Relaxed structures from a DFT study of one He atom in organosilicate glass (SiCOH) with CH2 as a quarter of its bridges (modelled as Si32C16O48H32)

They can include metastable forms, forms that only their symmetry keeps from distorting, and reference structures, such as a clean host or a free molecule. Many lattices were held, and may come from another functional. Learned potentials proposed many of the starting structures, and made any amorphous part.

A cell of the film with one added He (16 C, 32 H, 1 He, 48 O and 32 Si atoms), relaxed in r2SCAN+rVV10:
129
Lattice="12.08 0.0068 0.0927 0.0092 11.5785 -0.2185 0.0942 -0.2168 11.8765" pbc="T T T"
O 8.802 7.129 0.04
O 8.527 0.617 0.194
O 2.388 2.035 0.39
H 10.283 3.944 0.353
H 1.274 9.535 0.397
C 6.633 5.419 0.467
Si 8.49 5.626 0.663
O 11.197 7.99 0.725
H 3.861 6.677 0.756
Si 3.261 0.819 1.022
Si 1.517 3.269 0.99
O 4.73 1.339 1.397
C 1.455 9.309 1.445
H 2.484 8.942 1.53
Si 11.4 1.449 1.679
O 7.147 2.217 1.734
Si 8.266 1.018 1.756
O 1.077 6.526 1.836
C 4.008 6.451 1.824
Si 0.26 7.953 1.814
O 0.316 2.694 1.907
O 2.419 4.207 1.907
H 6.858 10.659 1.904
Si 5.543 5.382 1.985
O 11.99 0.055 2.263
O 5.173 3.822 2.319
H 4.235 7.408 2.314
O 2.55 0.266 2.372
Si 5.653 2.278 2.38
Si 2.405 5.742 2.403
C 9.103 5.777 2.434
H 9.668 6.717 2.43
Si 1.279 10.863 2.398
C 9.792 1.767 2.48
H 9.62 2.85 2.495
C 7.602 11.174 2.534
H 9.839 4.999 2.679
H 8.399 10.442 2.726
O 6.365 5.999 3.269
H 9.893 1.46 3.531
H 10.686 8.901 3.477
C 11.576 8.264 3.581
Si 7.889 5.846 3.833
O 2.275 5.607 4.02
H 11.255 7.322 4.045
O 1.166 10.549 3.992
C 5.667 1.584 4.094
H 4.807 10.189 4.148
Si 6.745 0.065 4.356
H 4.642 1.365 4.423
O 8.037 4.404 4.62
O 2.103 8.169 4.581
Si 0.734 9.097 4.608
H 6.226 9.266 4.591
H 7.926 8.177 4.684
H 6.033 2.381 4.757
C 5.714 10.219 4.776
C 8.177 7.193 5.096
Si 2.205 6.668 5.212
H 9.265 7.225 5.283
O 7.96 0.362 5.455
O 0.877 6.462 6.128
O 3.507 6.494 6.135
H 0.538 1.831 6.245
Si 8.333 4.121 6.185
H 0.797 3.568 6.443
O 9.944 4.008 6.434
C 0.161 9.233 6.357
H 11.227 9.656 6.486
Si 5.074 10.222 6.502
O 7.661 2.709 6.614
Si 8.343 1.239 6.753
Si 7.466 6.894 6.799
O 4.053 8.981 6.77
O 9.949 1.452 6.928
C 0.413 2.669 6.943
O 5.874 7.127 6.945
H 0.827 9.925 6.892
O 4.254 0.034 6.977
O 7.683 5.295 7.066
Si 4.327 7.431 7.158
Si 0.251 7.566 7.165
Si 10.687 2.866 7.347
O 10.881 6.993 7.636
H 8.547 8.896 7.684
O 6.211 10.129 7.689
O 7.845 0.558 8.113
C 8.29 7.917 8.105
O 2.881 1.813 8.26
He 4.998 4.279 8.41
O 1.229 7.682 8.448
Si 3.852 0.546 8.475
Si 1.392 2.411 8.488
O 3.813 7.139 8.674
Si 6.784 11.254 8.733
Si 9.757 7.098 8.803
O 10.352 3.211 8.922
H 7.553 8.099 8.897
H 10.595 10.37 9.025
O 3.018 10.914 8.957
O 1.658 3.881 9.128
H 9.95 0.426 9.205
H 5.775 1.842 9.318
O 9.288 5.617 9.271
C 5.397 0.821 9.468
O 0.573 1.425 9.492
Si 2.432 7.421 9.485
C 10.372 11.24 9.656
O 7.614 10.528 9.935
Si 10.203 4.471 9.96
O 10.466 7.884 10.049
O 11.653 5.216 10.112
Si 1.106 4.819 10.313
O 2.042 6.147 10.42
O 2.639 8.744 10.401
Si 2.502 10.361 10.377
H 5.176 0.718 10.536
Si 11.916 0.37 10.569
O 0.946 10.771 10.593
Si 8.988 10.789 10.813
H 8.858 3.168 11.545
C 9.521 4.042 11.617
Si 10.033 8.011 11.61
O 3.422 10.997 11.566
O 1.07 3.955 11.662
H 6.419 6.042 11.705
O 9.381 9.497 11.744
H 6.521 4.291 11.765
O 11.495 1.139 11.933

A cell of the film with one added He (16 C, 32 H, 1 He, 48 O and 32 Si atoms), relaxed in r2SCAN+rVV10:
129
Lattice="12.08 0.0068 0.0927 0.0092 11.5785 -0.2185 0.0942 -0.2168 11.8765" pbc="T T T"
O 8.805 7.129 0.042
O 8.527 0.617 0.192
O 2.379 2.031 0.393
H 10.292 3.947 0.35
H 1.271 9.542 0.398
C 6.642 5.409 0.469
Si 8.496 5.626 0.664
H 3.865 6.667 0.747
O 11.201 7.992 0.721
Si 3.257 0.819 1.025
Si 1.513 3.27 0.989
O 4.727 1.343 1.392
C 1.456 9.312 1.445
H 2.486 8.946 1.525
Si 11.399 1.451 1.677
O 7.146 2.214 1.731
Si 8.265 1.015 1.754
C 4.012 6.449 1.816
O 1.08 6.528 1.832
Si 0.263 7.954 1.81
O 0.31 2.7 1.907
O 2.42 4.208 1.902
H 6.855 10.657 1.9
Si 5.548 5.381 1.984
O 11.993 0.058 2.257
O 5.175 3.822 2.321
H 4.239 7.409 2.3
O 2.552 0.268 2.379
Si 5.652 2.278 2.378
Si 2.408 5.743 2.397
C 9.109 5.776 2.436
H 9.674 6.716 2.433
Si 1.279 10.865 2.399
C 9.79 1.764 2.478
H 9.617 2.846 2.498
C 7.599 11.171 2.53
H 9.844 4.998 2.682
H 8.396 10.438 2.722
O 6.369 6 3.267
H 9.891 1.453 3.528
H 10.684 8.899 3.471
C 11.576 8.263 3.577
Si 7.892 5.846 3.832
O 2.277 5.611 4.015
H 11.256 7.321 4.041
O 1.16 10.551 3.993
C 5.665 1.58 4.09
H 4.81 10.184 4.15
Si 6.745 0.063 4.354
H 4.64 1.359 4.417
O 8.037 4.402 4.619
O 2.1 8.171 4.578
Si 0.731 9.098 4.607
H 6.23 9.264 4.599
H 7.933 8.177 4.682
H 6.028 2.377 4.755
C 5.716 10.217 4.779
C 8.18 7.192 5.095
Si 2.204 6.67 5.208
H 9.268 7.22 5.285
O 7.963 0.365 5.448
O 0.875 6.461 6.122
O 3.506 6.496 6.13
H 0.541 1.828 6.246
Si 8.335 4.121 6.183
H 0.803 3.566 6.44
O 9.946 4.009 6.432
C 0.155 9.231 6.355
H 11.22 9.652 6.483
Si 5.073 10.223 6.505
O 7.663 2.709 6.614
Si 8.347 1.239 6.748
Si 7.467 6.894 6.797
O 4.052 8.982 6.774
O 9.953 1.453 6.925
C 0.417 2.668 6.942
O 5.874 7.127 6.94
H 0.819 9.925 6.891
O 4.253 0.036 6.979
O 7.686 5.295 7.064
Si 4.327 7.43 7.156
Si 0.248 7.564 7.162
Si 10.69 2.867 7.344
O 10.88 6.988 7.635
H 8.544 8.896 7.684
O 6.209 10.129 7.691
O 7.849 0.554 8.106
C 8.288 7.916 8.103
O 2.888 1.822 8.267
O 1.23 7.679 8.444
Si 3.856 0.552 8.477
Si 1.395 2.415 8.487
O 3.813 7.132 8.672
Si 6.788 11.255 8.731
Si 9.755 7.098 8.802
O 10.356 3.214 8.919
H 7.552 8.097 8.896
H 10.598 10.374 9.021
O 3.022 10.922 8.961
O 1.651 3.888 9.123
H 9.95 0.429 9.204
H 5.783 1.848 9.296
O 9.285 5.617 9.273
C 5.406 0.83 9.463
O 0.578 1.428 9.491
Si 2.432 7.421 9.482
C 10.375 11.243 9.654
O 7.623 10.526 9.928
Si 10.202 4.472 9.959
O 10.464 7.886 10.046
O 11.65 5.223 10.114
Si 1.103 4.823 10.312
O 2.039 6.151 10.422
O 2.64 8.747 10.393
Si 2.502 10.363 10.377
H 5.187 0.744 10.533
Si 11.919 0.373 10.567
O 0.945 10.771 10.591
He 4.158 3.886 10.835
Si 8.993 10.789 10.811
H 8.865 3.167 11.551
C 9.526 4.042 11.618
Si 10.035 8.012 11.608
O 3.413 10.995 11.572
O 1.07 3.955 11.659
H 6.423 6.018 11.691
O 9.385 9.498 11.744
H 6.542 4.27 11.782
O 11.496 1.143 11.931

A cell of the film with one added He (16 C, 32 H, 1 He, 48 O and 32 Si atoms), relaxed in r2SCAN+rVV10:
129
Lattice="12.08 0.0068 0.0927 0.0092 11.5785 -0.2185 0.0942 -0.2168 11.8765" pbc="T T T"
O 8.803 7.131 0.039
O 8.529 0.617 0.191
H 10.283 3.943 0.35
O 2.384 2.035 0.387
H 1.28 9.535 0.396
C 6.636 5.417 0.466
Si 8.492 5.627 0.66
O 11.202 7.989 0.72
H 3.864 6.675 0.753
Si 3.257 0.82 1.022
Si 1.515 3.269 0.989
O 4.727 1.342 1.395
C 1.458 9.309 1.445
H 2.488 8.943 1.533
Si 11.4 1.449 1.679
O 7.146 2.214 1.729
Si 8.266 1.016 1.753
O 1.079 6.526 1.834
C 4.011 6.451 1.822
Si 0.263 7.953 1.811
O 0.317 2.692 1.911
O 2.421 4.208 1.9
H 6.855 10.659 1.9
Si 5.546 5.383 1.985
O 11.989 0.052 2.259
O 5.177 3.822 2.321
H 4.237 7.409 2.31
O 2.548 0.27 2.373
Si 5.653 2.278 2.378
Si 2.408 5.742 2.399
C 9.107 5.776 2.431
H 9.674 6.715 2.427
Si 1.278 10.864 2.398
C 9.791 1.765 2.479
H 9.618 2.848 2.498
C 7.6 11.171 2.529
H 9.84 4.997 2.676
H 8.397 10.438 2.72
O 6.369 6 3.267
H 9.891 1.455 3.529
H 10.686 8.901 3.471
C 11.576 8.264 3.577
Si 7.893 5.847 3.83
O 2.278 5.605 4.017
H 11.253 7.322 4.04
O 1.164 10.549 3.992
C 5.668 1.582 4.091
H 4.813 10.186 4.149
Si 6.748 0.064 4.354
H 4.643 1.361 4.419
O 8.041 4.404 4.617
O 2.101 8.167 4.576
Si 0.733 9.096 4.606
H 6.232 9.265 4.597
H 7.934 8.179 4.679
H 6.032 2.378 4.755
C 5.719 10.218 4.779
C 8.181 7.195 5.093
Si 2.205 6.667 5.209
H 9.268 7.222 5.284
O 7.967 0.366 5.447
O 0.875 6.458 6.122
O 3.505 6.495 6.133
H 0.548 1.835 6.246
Si 8.34 4.122 6.181
H 0.803 3.572 6.446
O 9.951 4.008 6.429
C 0.161 9.229 6.356
H 11.227 9.653 6.487
Si 5.075 10.222 6.505
O 7.667 2.711 6.612
Si 8.349 1.24 6.747
Si 7.468 6.896 6.795
O 4.054 8.98 6.773
O 9.955 1.453 6.926
C 0.42 2.672 6.945
O 5.874 7.124 6.941
H 0.828 9.92 6.89
O 4.255 0.035 6.979
O 7.692 5.298 7.061
Si 4.328 7.429 7.157
Si 0.25 7.561 7.162
Si 10.693 2.867 7.344
O 10.88 6.988 7.634
H 8.547 8.898 7.683
O 6.211 10.127 7.692
O 7.847 0.555 8.104
C 8.29 7.918 8.102
O 2.889 1.819 8.265
O 1.23 7.673 8.444
Si 3.856 0.549 8.477
Si 1.398 2.415 8.49
O 3.815 7.133 8.674
Si 6.789 11.254 8.73
Si 9.756 7.098 8.801
O 10.356 3.214 8.918
H 7.553 8.099 8.894
H 10.602 10.373 9.024
O 3.021 10.92 8.96
O 1.66 3.885 9.131
H 9.953 0.428 9.202
H 5.781 1.845 9.308
O 9.286 5.618 9.271
C 5.405 0.825 9.467
O 0.58 1.428 9.493
Si 2.433 7.419 9.484
C 10.378 11.244 9.654
O 7.626 10.528 9.927
Si 10.203 4.472 9.958
O 10.466 7.886 10.045
O 11.652 5.221 10.111
Si 1.105 4.821 10.316
O 2.041 6.15 10.426
O 2.637 8.746 10.394
Si 2.502 10.362 10.377
H 5.186 0.73 10.536
Si 11.92 0.374 10.569
O 0.946 10.772 10.593
Si 8.995 10.79 10.811
H 8.857 3.17 11.542
He 5.659 8.753 11.476
C 9.521 4.042 11.615
Si 10.036 8.012 11.607
O 3.417 10.995 11.569
O 1.062 3.955 11.664
H 6.42 6.037 11.702
O 9.387 9.499 11.742
H 6.525 4.288 11.767
O 11.497 1.143 11.932

A cell of the film with one added He (16 C, 32 H, 1 He, 48 O and 32 Si atoms), relaxed in r2SCAN+rVV10:
129
Lattice="12.08 0.0068 0.0927 0.0092 11.5785 -0.2185 0.0942 -0.2168 11.8765" pbc="T T T"
O 8.812 7.099 0.038
O 8.539 0.589 0.187
H 10.294 3.915 0.348
O 2.397 2.007 0.383
H 1.295 9.504 0.393
C 6.644 5.385 0.467
Si 8.501 5.595 0.659
O 11.209 7.963 0.719
H 3.879 6.65 0.754
Si 3.268 0.791 1.019
Si 1.526 3.241 0.983
O 4.737 1.312 1.395
C 1.468 9.28 1.444
H 2.496 8.912 1.538
Si 8.277 0.988 1.75
Si 11.411 1.422 1.672
O 7.157 2.185 1.728
C 4.022 6.423 1.822
O 1.088 6.5 1.825
Si 0.271 7.926 1.807
O 0.329 2.665 1.905
O 2.431 4.183 1.892
H 6.872 10.627 1.897
Si 5.555 5.351 1.986
O 11.998 0.025 2.252
O 5.185 3.791 2.324
H 4.25 7.379 2.314
O 2.557 0.241 2.369
Si 5.664 2.246 2.379
Si 2.416 5.716 2.394
C 9.116 5.744 2.43
H 9.682 6.684 2.426
Si 1.286 10.836 2.393
C 9.803 1.739 2.474
H 9.628 2.821 2.493
C 7.617 11.141 2.526
H 9.851 4.966 2.674
H 8.415 10.409 2.714
O 6.379 5.97 3.267
H 9.904 1.428 3.523
H 10.693 8.869 3.469
C 11.585 8.234 3.574
Si 7.903 5.814 3.829
O 2.28 5.581 4.01
H 11.265 7.292 4.039
O 1.17 10.523 3.987
C 5.683 1.546 4.09
H 4.828 10.151 4.143
Si 6.764 0.03 4.351
H 4.66 1.32 4.417
He 2.413 2.592 4.392
O 8.049 4.37 4.614
O 2.11 8.143 4.575
Si 0.74 9.07 4.603
H 6.246 9.231 4.593
H 7.949 8.145 4.681
H 6.044 2.342 4.756
C 5.733 10.184 4.774
C 8.193 7.159 5.093
Si 2.211 6.641 5.204
H 9.28 7.184 5.286
O 7.98 0.329 5.447
O 0.883 6.434 6.12
O 3.514 6.465 6.124
H 0.553 1.807 6.242
Si 8.347 4.087 6.179
H 0.809 3.544 6.444
O 9.958 3.976 6.428
C 0.168 9.204 6.352
H 11.234 9.628 6.482
Si 5.088 10.189 6.499
O 7.676 2.675 6.608
Si 8.36 1.206 6.747
Si 7.477 6.86 6.794
O 4.067 8.948 6.767
O 9.965 1.42 6.924
C 0.426 2.643 6.943
O 5.883 7.088 6.937
H 0.834 9.896 6.886
O 4.267 0.001 6.973
O 7.699 5.262 7.06
Si 4.337 7.396 7.151
Si 0.258 7.537 7.159
Si 10.7 2.835 7.343
O 10.888 6.963 7.632
H 8.549 8.864 7.682
O 6.223 10.096 7.686
O 7.86 0.523 8.105
C 8.295 7.884 8.101
O 2.897 1.784 8.255
O 1.238 7.65 8.442
Si 3.866 0.516 8.47
Si 1.407 2.382 8.484
O 3.821 7.101 8.666
Si 6.798 11.223 8.728
Si 9.764 7.068 8.799
O 10.36 3.18 8.917
H 7.559 8.062 8.894
H 10.611 10.338 9.023
O 3.031 10.887 8.956
O 1.673 3.851 9.127
H 9.963 0.393 9.198
H 5.789 1.813 9.303
O 9.296 5.587 9.268
C 5.413 0.793 9.461
O 0.589 1.395 9.486
Si 2.441 7.39 9.479
C 10.387 11.21 9.652
O 7.632 10.496 9.927
Si 10.212 4.441 9.954
O 10.473 7.855 10.044
O 11.662 5.187 10.101
Si 1.114 4.79 10.308
O 2.048 6.12 10.418
O 2.65 8.715 10.392
Si 2.513 10.331 10.374
H 5.193 0.698 10.53
Si 11.93 0.342 10.565
O 0.957 10.742 10.59
Si 9.003 10.759 10.809
H 8.87 3.138 11.541
C 9.532 4.012 11.613
Si 10.042 7.982 11.605
O 3.428 10.967 11.565
O 1.071 3.925 11.657
H 6.428 6.008 11.704
O 9.393 9.468 11.741
H 6.533 4.257 11.766
O 11.508 1.116 11.926

A cell of the film with one added He (16 C, 32 H, 1 He, 48 O and 32 Si atoms), relaxed in r2SCAN+rVV10:
129
Lattice="12.08 0.0068 0.0927 0.0092 11.5785 -0.2185 0.0942 -0.2168 11.8765" pbc="T T T"
O 9.276 9.725 -0.1
O 11.39 1.372 0.086
O 8.793 7.139 0.073
O 8.516 0.627 0.227
O 2.375 2.044 0.419
H 10.275 3.956 0.383
H 1.263 9.55 0.427
C 6.625 5.424 0.498
Si 8.48 5.635 0.695
O 11.191 8.003 0.748
H 3.853 6.681 0.78
Si 1.504 3.278 1.019
Si 3.247 0.829 1.053
O 4.717 1.348 1.425
C 1.447 9.321 1.475
H 2.477 8.955 1.558
Si 11.388 1.46 1.709
Si 8.254 1.026 1.789
O 7.135 2.225 1.766
C 3.999 6.46 1.849
Si 0.251 7.964 1.838
O 0.306 2.703 1.94
O 2.409 4.218 1.93
O 1.067 6.537 1.857
H 6.843 10.67 1.936
Si 5.533 5.391 2.015
O 11.978 0.063 2.287
O 5.162 3.831 2.35
H 4.226 7.419 2.334
O 2.537 0.279 2.406
Si 5.64 2.287 2.41
Si 2.395 5.754 2.426
Si 1.266 10.875 2.429
C 9.781 1.777 2.511
H 9.607 2.859 2.525
C 9.092 5.785 2.467
H 9.656 6.726 2.464
C 7.588 11.182 2.566
H 9.828 5.008 2.712
H 8.384 10.448 2.758
O 6.353 6.007 3.3
H 10.671 8.905 3.5
H 9.882 1.471 3.562
C 11.564 8.271 3.605
Si 7.877 5.854 3.865
O 2.259 5.62 4.043
O 1.146 10.561 4.022
C 5.652 1.592 4.124
H 11.245 7.328 4.068
H 4.798 10.197 4.186
Si 6.733 0.075 4.389
H 4.627 1.372 4.451
O 2.088 8.181 4.608
Si 0.718 9.107 4.636
H 6.218 9.276 4.631
O 8.021 4.412 4.654
H 7.916 8.186 4.711
H 6.016 2.39 4.787
C 5.705 10.229 4.815
C 8.164 7.203 5.126
Si 2.191 6.679 5.238
H 9.252 7.232 5.316
O 7.949 0.379 5.484
Si 8.32 4.132 6.218
O 0.862 6.471 6.153
O 3.494 6.505 6.157
H 0.529 1.845 6.273
C 0.144 9.24 6.385
H 0.785 3.582 6.477
O 9.932 4.018 6.465
H 11.209 9.663 6.515
Si 5.059 10.232 6.539
O 7.648 2.722 6.653
Si 8.33 1.251 6.786
Si 7.453 6.907 6.829
O 4.037 8.991 6.804
H 0.81 9.933 6.919
O 4.242 0.046 7.013
O 9.936 1.463 6.965
C 0.402 2.68 6.974
O 5.859 7.136 6.974
O 7.675 5.309 7.098
Si 4.312 7.439 7.186
Si 0.234 7.573 7.192
Si 10.676 2.877 7.378
O 10.864 6.999 7.664
H 8.53 8.909 7.716
O 6.192 10.136 7.731
O 7.828 0.564 8.141
C 8.274 7.929 8.135
O 2.873 1.832 8.295
Si 3.84 0.562 8.51
Si 1.381 2.424 8.518
O 1.211 7.685 8.478
O 3.796 7.141 8.7
Si 9.741 7.109 8.832
Si 6.77 11.264 8.768
H 7.538 8.109 8.927
O 10.343 3.226 8.953
O 3.003 10.932 8.991
H 10.582 10.385 9.055
H 9.935 0.44 9.238
O 1.639 3.896 9.158
O 9.272 5.63 9.305
H 5.764 1.856 9.351
C 5.387 0.835 9.503
O 0.564 1.436 9.521
Si 2.416 7.429 9.514
C 10.36 11.254 9.688
Si 10.189 4.484 9.992
O 7.607 10.538 9.966
O 11.638 5.234 10.147
O 10.45 7.899 10.076
Si 1.09 4.832 10.346
O 2.624 8.756 10.423
Si 2.487 10.372 10.407
O 2.027 6.159 10.456
Si 11.904 0.383 10.599
H 5.164 0.735 10.571
O 0.93 10.781 10.623
Si 8.979 10.8 10.846
H 8.849 3.177 11.579
C 9.51 4.052 11.649
Si 10.022 8.023 11.638
He 5.626 8.709 11.554
O 3.402 11.004 11.6
O 1.052 3.963 11.692
H 6.409 6.043 11.732
H 6.516 4.294 11.801

A cell of the film with one added He (16 C, 32 H, 1 He, 48 O and 32 Si atoms), relaxed in r2SCAN+rVV10:
129
Lattice="11.8382 0.1619 0.2626 0.1612 11.999 0.07 0.2624 0.0721 12.0268" pbc="T T T"
C 9.441 9.129 0.268
O 8.116 4.056 0.475
O 4.818 1.425 0.824
H 9.859 10.025 0.75
H 1.385 0.945 0.872
O 8.376 6.602 0.938
O 2.382 9.828 0.986
H 7.452 11.516 1.053
H 4.136 3.854 1.379
Si 5.908 9.686 1.542
Si 8.544 8.103 1.568
H 7.306 2.472 1.732
Si 8.082 5.171 1.657
C 6.71 11.328 1.838
O 7.045 8.606 1.955
Si 5.626 0.882 2.145
H 1.121 4.855 2.13
O 6.629 5.113 2.367
C 4.1 4.058 2.457
H 10.327 4.809 2.473
H 2.482 7.366 2.478
O 4.596 9.501 2.474
Si 2.979 9.67 2.479
C 6.71 2.277 2.631
H 3.934 5.145 2.556
H 0.269 3.455 2.801
H 7.297 11.139 2.753
O 2.35 1.7 2.892
C 1.05 4.196 3.006
C 9.361 4.955 2.976
H 10.549 8.329 2.959
Si 5.839 3.86 3.125
H 1.104 8.293 3.056
C 9.51 8.038 3.168
C 2.192 8.176 3.164
Si 2.646 3.279 3.275
O 2.58 11.034 3.259
O 4.618 0.537 3.397
H 7.409 1.983 3.419
H 9.182 4.047 3.568
Si 3.02 0.442 3.707
H 9.109 8.816 3.833
Si 9.649 6.425 4.104
Si 0.632 5.168 4.512
O 11.204 6.328 4.603
O 3.019 3.298 4.872
O 1.915 6.066 4.926
Si 2.474 7.581 4.867
C 6.04 4.105 4.976
H 7.013 4.623 5.046
H 6.901 0.767 5.105
H 5.293 4.841 5.313
O 4.05 7.53 5.266
O 8.7 6.385 5.445
C 2.639 0.596 5.489
H 1.556 0.444 5.595
H 8.251 1.793 5.612
O 0.322 4.135 5.735
C 7.29 1.367 5.939
O 1.705 8.539 5.92
H 8.986 10.69 5.851
Si 3.117 2.248 6.116
O 6.511 7.619 6.136
H 3.283 11.784 6.106
Si 6.132 2.78 6.287
Si 4.979 7.952 6.51
O 4.639 2.23 6.665
Si 7.902 7.016 6.706
O 4.777 9.523 6.827
C 9.145 10.987 6.9
H 10.031 11.644 6.88
Si 0.97 3.986 7.206
O 11.18 9.035 7.245
Si 7.598 0.15 7.304
O 2.106 2.834 7.252
Si 0.926 8.919 7.272
O 8.725 8.21 7.403
O 6.338 11.41 7.635
O 6.743 3.437 7.651
O 1.647 5.385 7.675
O 1.33 10.444 7.673
O 7.586 5.912 7.846
O 4.548 7.153 7.842
Si 9.701 9.448 7.772
Si 5.076 10.533 8.062
O 3.745 11.406 8.324
O 11.611 3.801 8.502
O 1.314 7.865 8.451
Si 6.886 4.682 8.643
O 8.032 0.864 8.71
Si 2.211 11.161 8.846
Si 1.584 6.347 8.984
O 1.497 0.643 9.169
O 5.404 5.088 9.182
Si 4.576 6.469 9.303
H 3.909 2.276 9.439
O 9.824 9.628 9.394
O 5.394 9.742 9.422
He 10.653 0.791 9.715
O 3.031 6.261 9.745
O 7.775 4.266 9.918
Si 11.65 4.093 10.107
H 11.174 6.461 10.187
H 2.765 9.185 10.199
Si 7.671 0.705 10.274
C 2.131 10.07 10.313
C 12.092 5.884 10.379
O 5.326 7.373 10.418
O 7.614 8.752 10.398
H 1.097 9.714 10.417
O 6.077 0.724 10.499
Si 1.813 1.593 10.492
C 3.59 2.16 10.484
O 0.899 2.938 10.504
Si 6.01 8.826 10.589
O 10.214 3.739 10.723
Si 8.878 9.73 10.718
H 3.644 3.157 10.938
O 8.405 11.285 10.895
Si 8.66 3.524 11.039
O 8.336 1.933 11.095
H 0.524 5.898 11.165
Si 4.715 0.991 11.345
O 4.138 11.556 11.593
Si 2.62 10.989 11.812
H 0.339 0.278 11.947
C 1.413 0.507 11.955
H 10.573 8.577 12.03
O 5.716 9.422 12.046

A cell of the film with one added He (16 C, 32 H, 1 He, 48 O and 32 Si atoms), relaxed in r2SCAN+rVV10:
129
Lattice="11.8382 0.1619 0.2626 0.1612 11.999 0.07 0.2624 0.0721 12.0268" pbc="T T T"
C 9.447 9.131 0.26
O 8.101 4.064 0.469
H 9.872 10.023 0.743
O 4.816 1.427 0.816
H 1.404 0.938 0.885
O 8.369 6.608 0.936
O 2.406 9.819 0.98
H 7.456 11.526 1.055
H 4.13 3.857 1.384
Si 8.553 8.108 1.565
Si 5.921 9.693 1.553
H 7.305 2.481 1.735
Si 8.074 5.177 1.655
C 6.715 11.339 1.841
O 7.062 8.618 1.97
Si 5.624 0.89 2.141
H 1.113 4.86 2.143
O 6.624 5.121 2.371
C 4.095 4.061 2.461
H 10.322 4.806 2.469
H 2.506 7.362 2.482
O 4.61 9.505 2.485
Si 2.992 9.668 2.478
C 6.705 2.284 2.632
H 3.927 5.148 2.559
H 0.263 3.46 2.814
H 7.303 11.158 2.758
O 2.344 1.702 2.892
H 10.581 8.296 2.925
C 1.046 4.2 3.017
C 9.356 4.958 2.972
H 1.119 8.285 3.043
Si 5.835 3.866 3.129
C 9.537 8.035 3.152
C 2.206 8.174 3.162
O 2.581 11.034 3.249
Si 2.641 3.281 3.279
O 4.613 0.543 3.391
H 7.401 1.986 3.421
H 9.172 4.051 3.565
Si 3.017 0.442 3.702
H 9.168 8.83 3.815
Si 9.648 6.427 4.1
Si 0.632 5.169 4.527
O 11.195 6.318 4.623
O 3.016 3.294 4.876
O 1.912 6.075 4.934
Si 2.476 7.588 4.871
C 6.036 4.105 4.981
H 6.882 0.759 5.109
H 7.006 4.626 5.054
H 5.285 4.837 5.321
O 4.05 7.54 5.279
O 8.679 6.405 5.426
C 2.632 0.589 5.484
H 1.55 0.436 5.588
H 8.244 1.776 5.599
O 0.337 4.138 5.752
H 8.914 10.64 5.849
C 7.284 1.36 5.938
O 1.702 8.552 5.913
Si 3.114 2.239 6.115
O 6.511 7.656 6.148
H 3.276 11.775 6.099
Si 6.128 2.774 6.288
Si 4.976 7.971 6.522
He 9.438 3.742 6.641
O 4.637 2.213 6.656
Si 7.895 7.023 6.702
O 4.757 9.54 6.843
H 10.002 11.616 6.811
C 9.115 10.964 6.883
Si 0.987 3.985 7.222
O 11.179 9.044 7.24
Si 7.591 0.145 7.304
O 2.113 2.824 7.26
Si 0.924 8.926 7.269
O 8.738 8.19 7.422
O 6.721 3.426 7.661
O 1.672 5.381 7.69
O 1.326 10.449 7.673
O 6.323 11.426 7.653
O 7.568 5.903 7.824
Si 9.698 9.445 7.772
O 4.554 7.164 7.852
Si 5.059 10.551 8.078
O 3.729 11.427 8.341
O 1.314 7.867 8.443
O 11.63 3.806 8.521
Si 6.877 4.68 8.639
O 8.05 0.858 8.705
Si 2.192 11.169 8.854
Si 1.594 6.355 8.989
O 1.456 0.643 9.185
O 5.402 5.095 9.192
Si 4.583 6.48 9.312
H 3.894 2.251 9.421
O 9.829 9.642 9.39
O 5.379 9.754 9.436
O 3.038 6.282 9.758
O 7.78 4.273 9.906
Si 11.66 4.104 10.125
H 11.185 6.468 10.197
H 2.759 9.188 10.191
Si 7.683 0.713 10.269
C 2.124 10.072 10.316
C 12.105 5.895 10.389
O 5.339 7.381 10.425
O 7.615 8.773 10.388
H 1.092 9.715 10.43
O 6.088 0.737 10.495
Si 1.804 1.59 10.504
C 3.585 2.15 10.471
O 0.896 2.94 10.534
Si 6.012 8.839 10.594
O 10.217 3.766 10.733
Si 8.884 9.741 10.715
H 3.645 3.155 10.909
O 8.416 11.296 10.9
Si 8.662 3.537 11.034
O 8.352 1.943 11.083
H 0.54 5.915 11.173
Si 4.72 0.992 11.336
O 4.148 11.554 11.581
Si 2.631 10.986 11.812
H 0.351 0.269 11.972
C 1.424 0.502 11.97
H 10.573 8.574 12.017
O 5.731 9.426 12.057
